Relaxed structures: Ge/Si0.9375Ge0.0625 on Si0.75Ge0.25(001)

Each layer is strained to the substrate's lattice, and an alloy is one quasirandom cell.

A superlattice of the two layers (Ge50Si46), relaxed in r2SCAN:
96
Lattice="7.7584 0 0 0 7.7584 0 0 0 33.546" pbc="T T T"
Ge 3.879 -0.001 0.699
Ge 0 3.882 0.701
Ge 3.879 3.88 0.698
Ge 0 7.756 0.703
Ge 1.94 3.88 2.151
Ge 5.818 3.88 2.151
Ge 1.94 7.757 2.151
Ge 5.818 7.758 2.151
Ge 1.94 1.94 3.595
Ge 5.819 1.94 3.596
Ge 1.94 5.819 3.597
Ge 5.818 5.819 3.597
Ge 0 1.94 5.042
Ge 3.879 1.94 5.042
Ge 0 5.819 5.042
Ge 3.879 5.819 5.043
Ge 0 0 6.488
Ge 3.879 0 6.489
Ge 0 3.879 6.489
Ge 3.879 3.879 6.489
Ge 1.94 0 7.935
Ge 5.819 0 7.935
Ge 1.94 3.879 7.935
Ge 5.819 3.879 7.935
Ge 1.94 1.94 9.381
Ge 5.819 1.94 9.381
Ge 1.939 5.819 9.381
Ge 5.819 5.819 9.382
Ge 0 1.94 10.827
Ge 3.879 1.94 10.827
Ge 0 5.819 10.828
Ge 3.879 5.819 10.827
Ge 0 0.001 12.273
Ge 3.879 0 12.273
Ge 0 3.879 12.274
Ge 3.879 3.879 12.274
Ge 1.94 -0.001 13.72
Ge 5.819 -0.001 13.719
Ge 1.94 3.88 13.721
Ge 5.819 3.88 13.72
Ge 1.939 1.939 15.166
Ge 5.819 1.939 15.165
Ge 1.941 5.819 15.168
Ge 5.818 5.819 15.166
Ge 3.88 1.939 16.616
Ge 7.758 1.939 16.617
Ge 3.88 5.82 16.617
Ge 7.758 5.82 16.617
Si -0.001 0 18.009
Si 3.88 0 18.009
Si 3.881 3.879 18.006
Si 7.756 3.88 18.006
Si 1.941 0 19.348
Si 1.941 3.879 19.339
Si 5.818 3.879 19.35
Si 5.818 0 19.35
Si 1.94 1.945 20.69
Si 5.819 1.94 20.699
Si 1.941 5.813 20.691
Si 5.818 5.819 20.7
Si 0.004 1.944 22.037
Si 3.875 1.944 22.044
Si 0.004 5.815 22.043
Si 3.875 5.815 22.045
Si 0.024 0.005 23.373
Si 3.855 0 23.381
Si 0.001 3.874 23.394
Si 3.878 3.879 23.402
Si 1.935 0.004 24.746
Ge 5.823 0.004 24.748
Si 1.935 3.875 24.748
Si 5.823 3.875 24.748
Si 1.939 1.94 26.105
Si 5.819 1.964 26.127
Si 1.915 5.818 26.084
Si 5.843 5.794 26.106
Si 0.004 1.944 27.463
Si 3.875 1.944 27.464
Si 0.005 5.814 27.463
Ge 3.875 5.815 27.464
Si 0 0.001 28.808
Si 3.879 0.025 28.83
Si 0.005 3.878 28.817
Si 3.874 3.855 28.838
Si 1.935 0.004 30.166
Si 5.823 0.004 30.166
Si 1.935 3.875 30.176
Si 5.823 3.875 30.167
Si 1.934 1.937 31.522
Si 5.824 1.939 31.519
Si 1.939 5.821 31.513
Si 5.819 5.819 31.51
Si -0.001 1.939 32.864
Si 3.88 1.939 32.854
Si -0.001 5.82 32.853
Si 3.88 5.82 32.852
